Relaxed crystal structures

Lu2O2(O2) (P-3m1), relaxed in r2SCAN:
{"group": "P-3m1", "cell": {"a": 3.607, "c": 6.829}, "sites": [["Lu", "2d", "1/3", "2/3", 0.2098], ["O", "2d", "1/3", "2/3", 0.8797], ["O", "2c", 0, 0, 0.3913]]}

Ac2O2(O2) (C2/m), relaxed in r2SCAN:
{"group": "C2/m", "cell": {"a": 7.057, "b": 4.277, "c": 6.908, "beta": 97.45}, "sites": [["Ac", "4i", 0.1999, 0, 0.2326], ["O", "4i", 0.1545, 0, 0.863], ["O", "4i", 0.4307, 0, 0.5729]]}

Lu2O2(O2) (Fmmm), relaxed in r2SCAN:
{"group": "Fmmm", "cell": {"a": 5.656, "b": 5.738, "c": 11.826}, "sites": [["Lu", "8i", 0, 0, 0.1711], ["O", "8f", 0.25, 0.25, 0.25], ["O", "8g", 0.1359, 0, 0]]}

Ac2O2(O2) (C2/m), relaxed in r2SCAN:
{"group": "C2/m", "cell": {"a": 6.004, "b": 5.7, "c": 6.26, "beta": 97.6}, "sites": [["Ac", "4i", 0.2682, 0, 0.2161], ["O", "4g", 0, 0.2501, 0], ["O", "4h", 0, 0.1329, 0.5]]}

Lu2O2(O2) (P21/c), relaxed in r2SCAN:
{"group": "P2_1/a", "cell": {"a": 6.215, "b": 3.843, "c": 6.107, "beta": 87.15}, "sites": [["Lu", "4e", 0.1603, -0.0208, 0.2272], ["O", "4e", 0.1808, -0.0296, 0.8585], ["O", "4e", 0.5593, 0.149, 0.5439]]}

Tm2O2(O2) (C2/m), relaxed in r2SCAN:
{"group": "C2/m", "cell": {"a": 6.7, "b": 3.618, "c": 6.044, "beta": 96.22}, "sites": [["Tm", "4i", 0.1826, 0, 0.2284], ["O", "4i", 0.146, 0, 0.8539], ["O", "4i", 0.4061, 0, 0.5527]]}
